Relaxed structures from a DFT study of O on As's site next to a vacancy of Ga in GaAs (F-43m)

They can include metastable forms and reference structures, such as a clean host or a free molecule. Learned potentials proposed many of the starting structures, and made any amorphous part.

A periodic cell (As127Ga127O, net moment 2 μB), relaxed in r2SCAN:
255
Lattice="-11.3358 11.3358 11.3358 11.3358 -11.3358 11.3358 11.3358 11.3358 -11.3358" pbc="T T T"
Ga 11.34 8.504 -8.502
Ga 8.503 11.341 -8.502
As 12.755 7.084 -7.083
As 9.916 9.916 -7.084
As 7.083 12.756 -7.082
Ga 11.337 5.669 -5.663
Ga 8.497 8.497 -5.665
Ga 5.669 11.338 -5.663
Ga 11.334 11.335 -5.668
As 12.756 4.266 -4.235
As 9.916 7.083 -4.245
As 7.083 9.917 -4.245
As 4.265 12.757 -4.235
Ga 11.335 2.842 -2.829
Ga 8.492 5.663 -2.834
Ga 14.17 5.692 -2.809
Ga 5.663 8.493 -2.834
Ga 11.335 8.505 -2.825
Ga 2.842 11.335 -2.829
Ga 8.504 11.336 -2.825
Ga 5.692 14.171 -2.809
As 12.75 1.42 -1.416
As 4.236 4.237 -1.436
As 9.916 4.263 -1.409
As 15.59 4.257 -1.414
As 7.085 7.086 -1.414
As 12.758 7.128 -1.374
As 4.263 9.916 -1.409
As 9.923 9.923 -1.407
As 1.42 12.751 -1.416
As 7.128 12.758 -1.374
As 4.257 15.591 -1.414
Ga 11.33 0.002 -0.001
Ga 2.823 2.824 -0.01
Ga 8.476 2.835 -0.024
Ga 14.17 2.838 0
Ga 5.661 5.662 -0.014
Ga 11.335 5.69 0.019
Ga 2.834 8.477 -0.024
Ga 8.505 8.506 0.012
Ga 0.001 11.331 -0.001
Ga 5.689 11.336 0.019
Ga 2.837 14.171 0
As 1.418 -1.416 1.414
As 12.748 -1.414 1.418
As 18.422 -1.412 1.42
As 4.248 1.416 1.412
As 9.903 1.421 1.402
As 15.588 1.419 1.415
As 1.415 4.249 1.412
As 7.081 4.255 1.411
As 12.751 4.256 1.42
As 4.254 7.082 1.411
As 9.928 7.118 1.446
As 1.42 9.903 1.402
As 7.118 9.929 1.446
As -1.414 12.749 1.418
As 4.256 12.751 1.42
As 1.419 15.589 1.415
As -1.413 18.423 1.42
Ga 11.339 -2.836 2.838
Ga 17.008 -2.824 2.837
Ga 2.839 -0.008 2.833
Ga 8.496 0 2.826
Ga 14.169 0.002 2.834
Ga -0.008 2.84 2.833
Ga 5.667 2.835 2.831
Ga 11.328 2.835 2.828
Ga 17.003 2.838 2.833
Ga 2.834 5.668 2.831
Ga 8.505 5.679 2.834
Ga 14.159 5.678 2.845
Ga -0.001 8.497 2.826
Ga 5.678 8.505 2.834
Ga -2.837 11.34 2.838
Ga 2.835 11.328 2.828
Ga 0.001 14.17 2.834
Ga 5.678 14.159 2.845
Ga -2.825 17.009 2.837
Ga 2.837 17.004 2.833
Ga 11.307 8.571 2.916
Ga 8.571 11.307 2.916
As 4.265 -1.433 4.247
As 9.915 -1.418 4.249
As 1.416 1.416 4.248
As 7.083 1.415 4.248
As -1.433 4.266 4.247
As 4.252 4.253 4.249
As 9.919 4.254 4.249
As 1.414 7.084 4.248
As -1.418 9.916 4.249
As 4.253 9.92 4.249
As 15.585 -1.414 4.255
As 12.751 1.42 4.252
As 15.584 4.256 4.253
As 7.093 7.094 4.255
As 12.745 7.099 4.259
As 7.099 12.745 4.259
As 1.42 12.752 4.252
As -1.414 15.586 4.255
As 4.256 15.584 4.252
As 10.006 10.007 4.415
Ga 2.842 -2.839 5.669
Ga 8.504 -2.842 5.668
Ga 14.165 -2.836 5.664
Ga 5.669 -0.005 5.666
Ga 11.334 0.001 5.669
Ga -2.84 2.842 5.669
Ga 2.833 2.834 5.666
Ga 8.503 2.834 5.663
Ga 14.175 2.835 5.676
Ga -0.005 5.669 5.666
Ga 5.673 5.674 5.668
Ga 11.33 5.679 5.674
Ga -2.843 8.505 5.668
Ga 2.834 8.504 5.663
Ga 8.531 8.531 5.664
Ga 14.088 8.571 5.696
Ga 0 11.335 5.669
Ga 5.679 11.331 5.674
Ga 8.571 14.089 5.696
Ga -2.837 14.166 5.664
Ga 2.835 14.176 5.676
As 12.589 10.006 6.998
As 10.005 12.59 6.998
As 4.263 -4.258 7.088
As 9.923 -4.26 7.081
As 15.577 -4.264 7.077
As 1.418 -1.42 7.086
As 7.083 -1.422 7.087
As 12.754 -1.418 7.088
As -1.421 1.419 7.086
As 4.249 1.413 7.082
As 9.916 1.417 7.088
As 7.086 4.248 7.081
As -4.259 4.263 7.088
As 1.412 4.25 7.082
As 12.754 4.254 7.084
As -1.423 7.083 7.087
As 4.248 7.087 7.081
As 9.907 7.08 7.096
As -4.261 9.923 7.081
As 1.416 9.916 7.088
As 7.079 9.908 7.096
As -1.418 12.755 7.088
As 4.253 12.755 7.084
As -4.264 15.577 7.077
Ga 14.156 -5.742 8.43
Ga -5.743 14.156 8.43
Ga 8.505 -5.68 8.498
Ga 5.663 -2.834 8.511
Ga 11.335 -2.842 8.499
Ga 2.829 0.004 8.504
Ga 8.497 -0.003 8.507
Ga 0.004 2.83 8.504
Ga 5.672 2.831 8.492
Ga 11.34 2.834 8.5
Ga -2.834 5.663 8.511
Ga 2.83 5.673 8.492
Ga 8.501 5.664 8.502
Ga 14.169 5.679 8.499
Ga -5.681 8.506 8.498
Ga -0.003 8.497 8.507
Ga 5.663 8.502 8.502
Ga 11.339 8.531 8.473
Ga -2.843 11.336 8.499
Ga 2.834 11.341 8.5
Ga 8.53 11.34 8.473
Ga 5.678 14.17 8.499
As 9.928 -7.114 9.886
As 7.085 -4.254 9.918
As 12.758 -4.294 9.876
As 4.241 -1.409 9.932
As 9.916 -1.422 9.921
As 1.42 1.42 9.926
As 7.076 1.417 9.927
As -1.41 4.242 9.932
As 9.923 4.248 9.917
As 4.265 4.266 9.896
As -4.254 7.086 9.918
As 1.417 7.077 9.927
As 7.087 7.088 9.916
As 12.749 7.094 9.91
As -7.114 9.929 9.886
As -1.423 9.917 9.921
As 4.248 9.923 9.917
As 9.907 9.908 9.924
As 7.093 12.749 9.91
As -4.294 12.758 9.876
Ga 8.505 -8.502 11.325
Ga 5.661 -5.654 11.342
Ga 11.335 -5.686 11.314
Ga 8.492 -2.834 11.341
Ga 8.511 2.831 11.331
Ga 2.858 2.858 11.309
Ga -5.654 5.662 11.342
Ga 5.675 5.676 11.328
Ga 11.335 5.673 11.331
Ga -8.502 8.505 11.325
Ga -2.834 8.493 11.341
Ga 2.83 8.512 11.331
Ga 8.501 8.502 11.34
Ga -5.687 11.336 11.314
Ga 5.673 11.336 11.331
Ga 11.33 11.33 11.325
Ga 2.82 -2.762 11.411
Ga 0.001 0.002 11.353
Ga 5.653 0.003 11.351
Ga -2.762 2.82 11.411
Ga 0.002 5.653 11.351
As 7.081 -7.079 12.749
As 9.916 -4.258 12.741
As 7.107 4.266 12.738
As -7.079 7.082 12.749
As 4.265 7.108 12.738
As -4.259 9.916 12.741
As 9.919 -9.917 12.75
As 4.236 -4.232 12.767
As 7.072 -1.409 12.762
As 4.246 1.46 12.757
As -4.233 4.237 12.767
As 1.459 4.247 12.757
As -1.41 7.072 12.762
As 1.404 -1.308 12.865
As -1.309 1.405 12.865
Ga 5.694 2.858 14.146
Ga 2.858 5.695 14.146
Ga 8.476 -5.643 14.169
Ga 5.593 -2.762 14.184
Ga -2.762 5.594 14.184
Ga -5.644 8.477 14.169
Ga 2.713 0.294 14.291
Ga 0.294 2.713 14.291
O 1.757 1.757 15.247
As 4.246 4.247 15.544
As 7.042 -4.208 15.582
As 4.138 -1.308 15.599
As 7.077 1.42 15.584
As -1.309 4.139 15.599
As -4.208 7.042 15.582
As 1.42 7.078 15.584
As 7.076 7.077 15.587
Ga 2.713 2.714 16.71
Ga 5.649 -5.646 17.004
Ga 5.651 0.002 17.002
Ga -5.647 5.65 17.004
Ga 0.001 5.651 17.002
Ga 5.653 5.653 17.001
As 4.138 1.405 18.312
As 1.405 4.139 18.312
As 4.222 -4.218 18.411
As -4.218 4.222 18.411
Ga 2.752 -0.028 19.769
Ga -0.028 2.753 19.769
As 1.409 1.41 21.241

A periodic cell (As127Ga127O, charge -1, net moment 1 μB), relaxed in r2SCAN:
255
Lattice="-11.3358 11.3358 11.3358 11.3358 -11.3358 11.3358 11.3358 11.3358 -11.3358" pbc="T T T"
Ga 11.333 8.504 -8.503
Ga 8.503 11.33 -8.499
As 12.751 7.088 -7.084
As 9.907 9.905 -7.078
As 7.089 12.75 -7.079
Ga 11.331 5.668 -5.667
Ga 8.476 8.475 -5.667
Ga 14.162 8.507 -5.659
Ga 5.674 11.333 -5.659
Ga 11.333 11.326 -5.658
As 12.751 4.254 -4.248
As 18.397 4.267 -4.236
As 9.912 7.082 -4.247
As 7.092 9.917 -4.238
As 4.267 12.756 -4.236
Ga 16.991 2.834 -2.828
Ga 8.484 5.659 -2.845
Ga 14.16 5.679 -2.822
Ga 5.664 8.491 -2.842
Ga 11.331 8.501 -2.816
Ga 2.838 11.338 -2.832
Ga 8.524 11.327 -2.805
Ga 5.695 14.168 -2.808
As 12.749 1.416 -1.418
As 4.24 4.24 -1.434
As 9.908 4.25 -1.424
As 15.58 4.251 -1.414
As 7.081 7.083 -1.421
As 12.757 7.098 -1.399
As 4.256 9.917 -1.418
As 9.949 9.93 -1.376
As 1.418 12.756 -1.418
As 7.13 12.757 -1.372
As 4.253 15.598 -1.425
Ga 0.005 0.006 -0.007
Ga 2.827 2.828 -0.007
Ga 8.473 2.833 -0.03
Ga 14.163 2.837 0.004
Ga 19.832 2.833 0.008
Ga 0.001 5.673 0.008
Ga 5.664 5.66 -0.013
Ga 11.327 5.678 -0.005
Ga 16.995 5.672 0.005
Ga 2.836 8.496 -0.005
Ga 8.511 8.499 -0.003
Ga -0.004 11.343 0.004
Ga 5.678 11.335 0.005
Ga 2.834 14.179 -0.005
As 1.418 -1.416 1.414
As -1.416 1.414 1.419
As 4.249 1.416 1.414
As 9.901 1.421 1.401
As 15.59 1.417 1.414
As 1.42 4.249 1.419
As 18.417 4.25 1.42
As 7.079 4.251 1.413
As 12.748 4.257 1.416
As -1.417 7.088 1.42
As 4.255 7.082 1.415
As 9.919 7.092 1.422
As 15.58 7.087 1.4
As 1.417 9.915 1.414
As 7.096 9.922 1.42
As 4.251 12.756 1.414
As 1.413 15.604 1.401
Ga 11.405 8.561 2.733
Ga 11.336 -2.835 2.839
Ga 2.835 -0.001 2.836
Ga 8.497 0.003 2.83
Ga 14.17 0.001 2.832
Ga 0.002 2.831 2.838
Ga 5.666 2.836 2.833
Ga 11.328 2.838 2.824
Ga 17.005 2.834 2.841
Ga -2.837 5.67 2.835
Ga 2.839 5.667 2.837
Ga 8.505 5.676 2.827
Ga 14.172 5.684 2.831
Ga 0 8.501 2.841
Ga 5.678 8.505 2.832
Ga 2.833 11.335 2.832
Ga 8.523 11.337 2.838
Ga -0.005 14.177 2.824
Ga 5.669 14.169 2.839
Ga 2.83 17.008 2.83
As 9.915 -1.413 4.25
As 12.752 1.421 4.249
As 9.916 4.253 4.248
As 12.738 7.1 4.226
As 10.033 10.009 4.222
As 1.413 12.753 4.249
As -1.42 15.589 4.248
As 4.246 15.59 4.25
As 4.252 -1.419 4.255
As 15.589 -1.418 4.252
As 1.418 1.415 4.259
As 7.082 1.418 4.252
As -1.417 4.25 4.257
As 4.265 4.263 4.258
As 15.586 4.252 4.251
As 1.419 7.08 4.257
As 7.125 7.125 4.255
As -1.419 9.919 4.251
As 4.251 9.916 4.252
As 7.09 12.757 4.252
Ga 11.348 5.679 5.648
Ga 8.58 8.578 5.646
Ga -2.846 14.157 5.648
Ga 5.653 -5.655 5.673
Ga 11.309 -5.641 5.689
Ga 8.489 -2.82 5.673
Ga 14.163 -2.836 5.662
Ga 5.662 0.007 5.677
Ga 11.333 0.005 5.668
Ga -2.827 2.83 5.68
Ga 2.843 2.836 5.678
Ga 8.501 2.839 5.669
Ga 14.178 2.835 5.673
Ga 0.004 5.661 5.68
Ga 5.694 5.693 5.669
Ga -2.842 8.504 5.666
Ga 2.837 8.495 5.677
Ga -0.002 11.327 5.673
Ga 5.669 11.342 5.662
Ga 2.829 14.172 5.668
As 15.578 -4.264 7.071
As 4.244 -4.241 7.094
As 9.902 -4.228 7.1
As 1.416 -1.415 7.099
As 7.075 -1.411 7.094
As 12.755 -1.413 7.084
As -1.408 1.414 7.103
As 4.249 1.418 7.099
As 9.915 1.419 7.088
As 1.42 4.241 7.103
As -4.246 4.254 7.092
As 7.087 4.257 7.089
As 12.753 4.256 7.079
As -1.42 7.08 7.092
As 4.253 7.077 7.098
As 9.932 7.103 7.064
As -4.281 9.931 7.051
As 1.413 9.902 7.1
As 7.097 9.927 7.071
As -1.422 12.752 7.079
As 4.246 12.75 7.084
As -4.269 15.573 7.064
Ga 11.347 8.575 8.419
Ga -5.742 14.158 8.419
Ga 11.311 -8.478 8.518
Ga 8.488 -5.655 8.513
Ga 14.164 -5.683 8.481
Ga 5.649 -2.815 8.525
Ga 11.335 -2.822 8.508
Ga 2.839 -0.005 8.535
Ga 8.49 0.009 8.514
Ga 0.029 2.805 8.54
Ga 5.669 2.838 8.52
Ga 11.336 2.84 8.499
Ga 2.843 5.645 8.531
Ga -2.823 5.656 8.52
Ga 8.51 5.685 8.491
Ga 14.17 5.688 8.481
Ga -5.673 8.507 8.481
Ga 0.001 8.474 8.528
Ga 5.679 8.505 8.494
Ga -2.854 11.335 8.481
Ga 2.832 11.331 8.504
Ga 8.517 11.341 8.481
Ga -0.007 14.169 8.499
As 9.904 -7.071 9.937
As 12.752 -4.26 9.908
As 7.077 -4.244 9.926
As 9.919 -1.411 9.922
As 7.071 1.412 9.937
As -1.399 4.232 9.943
As 9.919 4.261 9.912
As -4.253 7.086 9.912
As 7.087 7.088 9.915
As 12.748 7.131 9.871
As -7.09 9.924 9.903
As -1.429 9.916 9.911
As 4.253 9.913 9.917
As 9.929 9.929 9.902
As -4.297 12.757 9.871
As 7.093 12.754 9.908
As 4.249 -1.415 9.954
As 1.437 1.397 9.974
As 4.24 4.22 9.959
As 1.413 7.04 9.963
Ga 8.498 -2.825 11.341
Ga 8.491 2.842 11.331
Ga -5.658 5.663 11.336
Ga 5.671 5.658 11.332
Ga 11.337 5.696 11.306
Ga -8.502 8.506 11.323
Ga -2.83 8.492 11.336
Ga 2.834 8.491 11.34
Ga 8.509 8.506 11.323
Ga -5.673 11.335 11.323
Ga -0.01 11.336 11.331
Ga 5.673 11.333 11.331
Ga 2.77 -2.769 11.405
Ga 0.112 -0.087 11.443
Ga 5.603 0.063 11.405
Ga 2.921 2.722 11.443
Ga -2.752 2.812 11.415
Ga 0.022 5.585 11.415
As 7.082 -1.411 12.736
As -7.084 7.085 12.746
As 9.918 7.09 12.749
As -4.252 9.917 12.746
As 1.413 9.918 12.75
As 9.912 1.421 12.752
As -4.237 4.241 12.759
As 7.078 4.251 12.758
As -1.408 7.071 12.759
As 4.247 7.074 12.756
As 7.087 9.914 12.75
As 1.609 -1.296 12.947
As 4.129 1.224 12.947
As -1.298 1.391 12.857
As 1.443 4.131 12.857
Ga 5.608 2.764 14.069
Ga 5.648 -2.814 14.151
Ga 8.486 -0.003 14.167
Ga 2.833 5.646 14.174
Ga -2.82 5.654 14.175
Ga 8.493 5.664 14.163
Ga -5.666 8.5 14.169
Ga 5.665 8.491 14.168
Ga 0.125 2.709 14.451
As 4.199 -1.365 15.461
As 7.078 -4.244 15.581
As 7.069 1.431 15.561
As 4.16 4.136 15.558
As -1.411 4.244 15.623
As 7.044 7.044 15.591
As -4.245 7.079 15.589
As 1.412 7.079 15.588
O 1.075 1.759 15.922
Ga 2.842 -2.781 16.915
Ga 5.614 -0.009 16.915
Ga 0.117 0.287 16.861
Ga 2.547 2.716 16.861
Ga 5.665 -5.66 17.002
Ga -2.861 2.861 17.024
Ga 5.592 5.59 16.981
As 1.424 -1.308 18.3
As 4.142 1.409 18.3
As 4.238 -4.221 18.387
As -1.411 1.456 18.406
As 1.377 4.245 18.406
Ga 2.832 0.001 19.809
As 1.413 1.42 21.24

A periodic cell (As127Ga127O, charge -2), relaxed in r2SCAN:
255
Lattice="-11.3358 11.3358 11.3358 11.3358 -11.3358 11.3358 11.3358 11.3358 -11.3358" pbc="T T T"
As 12.756 7.084 -7.085
As 9.915 9.915 -7.088
As 7.084 12.756 -7.085
Ga 11.339 5.67 -5.663
Ga 8.497 8.497 -5.667
Ga 5.669 11.339 -5.663
Ga 11.333 11.334 -5.669
As 12.757 4.265 -4.235
As 9.916 7.083 -4.245
As 7.083 9.916 -4.245
As 4.265 12.758 -4.235
Ga 11.333 2.838 -2.833
Ga 17.017 2.841 -2.828
Ga 8.487 5.659 -2.838
Ga 14.167 5.696 -2.803
Ga 5.658 8.488 -2.838
Ga 11.332 8.506 -2.819
Ga 2.837 11.333 -2.833
Ga 8.506 11.333 -2.819
Ga 5.696 14.167 -2.803
Ga 2.84 17.018 -2.828
As 12.753 1.421 -1.416
As 4.229 4.229 -1.437
As 9.914 4.254 -1.419
As 15.585 4.26 -1.409
As 7.08 7.08 -1.42
As 12.754 7.128 -1.37
As 4.253 9.915 -1.419
As 9.921 9.921 -1.4
As 1.42 12.753 -1.416
As 7.127 12.755 -1.37
As 4.26 15.586 -1.409
Ga 11.331 0.003 -0.002
Ga 17.015 0.013 -0.012
Ga 2.803 2.803 -0.029
Ga 8.47 2.832 -0.028
Ga 14.165 2.844 0.007
Ga 5.653 5.653 -0.02
Ga 11.323 5.682 0.013
Ga 2.831 8.471 -0.028
Ga 8.495 8.496 0.014
Ga 0.003 11.332 -0.002
Ga 5.681 11.324 0.013
Ga 2.844 14.166 0.007
Ga 0.013 17.016 -0.012
As 12.751 -1.414 1.416
As 4.245 1.414 1.407
As 9.903 1.422 1.403
As 15.587 1.42 1.416
As 1.413 4.245 1.407
As 7.077 4.25 1.408
As 12.749 4.261 1.423
As 4.25 7.077 1.408
As 9.927 7.101 1.429
As 1.422 9.903 1.403
As 7.1 9.928 1.429
As 4.261 12.75 1.423
As -1.414 12.752 1.416
As 1.419 15.588 1.416
Ga 11.343 -2.839 2.838
Ga 17.014 -2.821 2.829
Ga 2.837 -0.012 2.825
Ga 8.501 -0.003 2.831
Ga 14.168 0.007 2.835
Ga 19.84 0.008 2.826
Ga -0.012 2.838 2.825
Ga 5.661 2.83 2.824
Ga 11.324 2.843 2.831
Ga 16.996 2.844 2.838
Ga 2.83 5.661 2.824
Ga 8.495 5.682 2.827
Ga -0.003 8.501 2.831
Ga 5.681 8.496 2.827
Ga -2.84 11.343 2.838
Ga 2.843 11.324 2.831
Ga 0.006 14.169 2.835
Ga -2.822 17.014 2.829
Ga 2.844 16.997 2.838
Ga 0.007 19.841 2.826
Ga 14.138 5.697 2.865
Ga 11.23 8.576 2.934
Ga 8.576 11.23 2.934
Ga 5.696 14.139 2.865
As 4.265 -1.433 4.246
As 1.414 1.414 4.244
As 7.084 1.417 4.248
As -1.433 4.265 4.246
As 4.252 4.252 4.248
As 9.918 4.263 4.25
As 1.417 7.084 4.248
As 4.262 9.919 4.25
As 9.918 -1.419 4.252
As 15.587 -1.414 4.252
As 12.749 1.424 4.254
As 15.58 4.261 4.254
As 7.101 7.101 4.258
As 12.74 7.126 4.263
As -1.42 9.919 4.252
As 7.125 12.741 4.263
As 1.423 12.75 4.254
As -1.414 15.587 4.252
As 4.261 15.581 4.254
As 10.079 10.079 4.429
Ga 8.577 8.578 5.597
Ga 5.681 -5.68 5.68
Ga 2.837 -2.834 5.671
Ga 8.506 -2.848 5.671
Ga 14.165 -2.839 5.661
Ga 5.669 -0.004 5.665
Ga 11.333 0.002 5.67
Ga -2.835 2.837 5.671
Ga 2.833 2.833 5.661
Ga 8.504 2.842 5.66
Ga 14.173 2.843 5.68
Ga -5.681 5.682 5.68
Ga -0.005 5.67 5.665
Ga 5.679 5.68 5.655
Ga 11.334 5.701 5.67
Ga -2.849 8.506 5.671
Ga 2.841 8.505 5.66
Ga 0.001 11.334 5.67
Ga 5.701 11.334 5.67
Ga -2.84 14.166 5.661
Ga 2.843 14.173 5.68
Ga 14.07 8.576 5.774
Ga 8.576 14.07 5.774
As 12.574 10.079 6.925
As 10.079 12.575 6.925
As 9.921 -4.267 7.083
As 15.572 -4.268 7.076
As 4.253 -4.249 7.089
As 1.415 -1.417 7.088
As 7.083 -1.422 7.088
As 12.751 -1.419 7.085
As -1.418 1.416 7.088
As 4.251 1.416 7.082
As 9.915 1.421 7.089
As -4.25 4.254 7.089
As 1.415 4.252 7.082
As 7.092 4.26 7.08
As 12.754 4.263 7.085
As -1.423 7.083 7.088
As 4.259 7.093 7.08
As 9.923 7.117 7.081
As -4.268 9.921 7.083
As 1.42 9.915 7.089
As 7.117 9.923 7.081
As -1.42 12.752 7.085
As 4.262 12.754 7.085
As -4.269 15.573 7.076
Ga 14.145 -5.756 8.423
Ga 11.406 8.578 8.426
Ga 8.577 11.407 8.426
Ga -5.756 14.146 8.423
Ga 8.495 -5.682 8.508
Ga 5.658 -2.829 8.516
Ga 11.332 -2.848 8.498
Ga 2.829 0.007 8.507
Ga 8.497 -0.001 8.507
Ga 0.007 2.83 8.507
Ga 5.678 2.839 8.489
Ga 11.343 2.842 8.499
Ga -2.83 5.659 8.516
Ga 2.839 5.678 8.489
Ga 8.523 5.693 8.48
Ga -5.683 8.496 8.508
Ga -0.001 8.497 8.507
Ga 5.692 8.524 8.48
Ga -2.849 11.333 8.498
Ga 2.841 11.344 8.499
As 9.927 -7.097 9.903
As 12.754 -4.297 9.876
As 7.08 -4.248 9.924
As 4.236 -1.408 9.936
As 9.916 -1.422 9.921
As 1.419 1.419 9.93
As 7.075 1.419 9.929
As -1.408 4.237 9.936
As 4.265 4.266 9.9
As 9.924 4.26 9.911
As -4.248 7.08 9.924
As 1.419 7.075 9.929
As 7.096 7.097 9.907
As 12.745 7.101 9.903
As -7.098 9.928 9.903
As -1.423 9.916 9.921
As 4.259 9.924 9.911
As 9.923 9.923 9.887
As 7.101 12.746 9.903
As -4.298 12.755 9.876
Ga 8.495 -8.495 11.322
Ga 11.323 -5.68 11.322
Ga 8.487 -2.829 11.345
Ga 8.514 2.839 11.326
Ga 2.856 2.857 11.317
Ga 5.684 5.685 11.319
Ga -8.496 8.496 11.322
Ga -2.83 8.488 11.345
Ga 2.839 8.515 11.326
Ga 8.523 8.524 11.311
Ga -5.681 11.324 11.322
Ga 11.334 11.334 11.303
Ga 5.653 -5.647 11.351
Ga 2.809 -2.755 11.424
Ga 0.001 0.002 11.368
Ga 5.647 0.007 11.356
Ga -2.755 2.81 11.424
Ga 0.006 5.648 11.356
Ga -5.648 5.653 11.351
As 9.918 -9.918 12.741
As 7.104 4.266 12.738
As 4.265 7.104 12.738
As 9.924 7.093 12.744
As -9.918 9.919 12.741
As 7.092 9.924 12.744
As 7.077 -7.076 12.754
As 4.229 -4.23 12.774
As 9.914 -4.249 12.75
As 7.067 -1.408 12.767
As 4.235 1.451 12.768
As -4.231 4.23 12.774
As 1.45 4.236 12.768
As -7.076 7.077 12.754
As -1.408 7.068 12.767
As -4.25 9.915 12.75
As 1.385 -1.326 12.877
As -1.327 1.386 12.877
Ga 5.686 2.856 14.147
Ga 2.856 5.687 14.147
Ga 8.47 -5.639 14.172
Ga 5.58 -2.755 14.194
Ga -2.755 5.58 14.194
Ga -5.64 8.471 14.172
Ga 2.696 0.273 14.307
Ga 0.272 2.697 14.307
O 1.755 1.756 15.248
As 7.038 -4.208 15.585
As 4.126 -1.326 15.618
As 7.073 1.419 15.585
As -1.327 4.127 15.618
As 4.235 4.236 15.553
As -4.209 7.038 15.585
As 1.418 7.074 15.585
As 7.075 7.075 15.584
Ga 2.696 2.697 16.731
Ga 5.636 0.002 17.002
Ga 0.001 5.636 17.002
Ga 5.647 5.648 16.997
As 4.126 1.386 18.33
As 1.385 4.127 18.33
As 4.238 -4.235 18.412
As -4.236 4.239 18.412
Ga 2.734 -0.105 19.763
Ga -0.106 2.735 19.763
As 1.405 1.405 21.214
